Relaxed surfaces of Ti3Nb2C5 (C2/m)

Miller indices refer to the conventional cell with roughly a = 10.3 Å, b = 3.1 Å, c = 7.6 Å, beta = 119.5°. A slab's termination, or an adsorbate's site, needn't be the most stable one. Unless it was free, the lattice is the bulk crystal's, which may come from another functional.

A (31-2) slab (25 C, 10 Nb and 15 Ti atoms), relaxed in r2SCAN:
50
Lattice="6.9366 0 0 -0.0106 6.9534 0 0 0 23.6221" pbc="T T F"
C 4.189 1.381 7.41
C 1.354 2.795 7.389
C 5.557 4.18 7.422
C 2.775 5.561 7.387
C 6.908 6.95 7.413
Nb 2.071 0.685 7.527
Ti 6.231 2.081 7.541
Nb 3.488 3.486 7.53
Ti 0.657 4.866 7.535
Ti 4.87 6.267 7.538
C 2.082 0.696 9.571
C 6.219 2.081 9.602
C 3.494 3.466 9.592
C 0.654 4.878 9.58
C 4.864 6.267 9.6
Ti 4.202 1.397 9.661
Nb 1.35 2.778 9.666
Ti 5.549 4.175 9.663
Nb 2.788 5.571 9.661
Ti 6.887 6.943 9.664
C 6.901 0.019 11.781
Nb 2.101 0.699 11.795
C 4.178 1.397 11.808
Ti 6.203 2.077 11.822
C 1.381 2.783 11.811
Ti 3.495 3.489 11.8
C 5.52 4.168 11.814
Nb 0.661 4.867 11.827
C 2.798 5.546 11.841
Ti 4.844 6.259 11.811
C 2.108 0.688 14.042
Ti 4.15 1.391 13.959
C 6.205 2.1 14.03
Nb 1.412 2.787 13.956
C 3.479 3.484 14.021
Ti 5.497 4.168 13.961
Ti 2.801 5.576 13.958
C 4.824 6.251 14.023
Nb 6.9 6.947 13.961
C 0.68 4.87 14.051
Ti 2.105 0.699 16.087
Nb 6.21 2.079 16.093
Ti 3.468 3.485 16.081
Nb 0.691 4.88 16.095
Ti 4.818 6.252 16.085
C 6.924 0.004 16.236
C 4.142 1.385 16.2
C 1.408 2.771 16.233
C 5.509 4.185 16.213
C 2.78 5.569 16.209

A (101) slab (25 C, 10 Nb and 15 Ti atoms), relaxed in r2SCAN:
50
Lattice="3.1108 0 0 0 15.5494 0 0 0 23.6341" pbc="T T F"
C 1.555 1.596 7.429
C 1.555 4.671 7.444
C 1.555 7.762 7.424
C 1.555 10.849 7.404
C 1.555 14 7.404
Ti 0 6.19 7.537
Ti 0 9.299 7.53
Nb 0 0.029 7.571
Ti 0 3.127 7.556
Nb 0 12.434 7.557
C 0 0.004 9.6
C 0 3.108 9.59
Ti 1.555 4.665 9.628
C 0 6.176 9.586
C 0 9.319 9.61
C 0 12.471 9.607
Ti 1.555 1.586 9.67
Nb 1.555 7.768 9.656
Nb 1.555 10.844 9.706
Ti 1.555 13.999 9.705
Ti 0 0.009 11.783
C 1.555 1.522 11.78
Nb 0 3.118 11.803
C 1.555 4.662 11.817
Nb 0 6.206 11.831
Ti 0 12.437 11.817
C 1.555 13.991 11.784
C 1.555 7.802 11.854
Ti 0 9.314 11.852
C 1.555 10.882 11.85
Ti 1.555 10.875 13.929
Nb 1.555 14.029 13.929
C 0 0.005 14.024
Nb 1.555 1.556 13.978
C 0 3.148 14.048
Ti 1.555 4.659 14.006
C 0 6.216 14.044
Ti 1.555 7.738 13.964
C 0 9.32 14.034
C 0 12.402 14.027
Ti 0 0.025 16.104
Ti 0 3.134 16.097
Ti 0 6.196 16.078
Nb 0 9.295 16.063
Nb 0 12.439 16.077
C 1.555 1.562 16.21
C 1.555 4.653 16.19
C 1.555 7.728 16.205
C 1.555 10.873 16.231
C 1.555 14.024 16.23
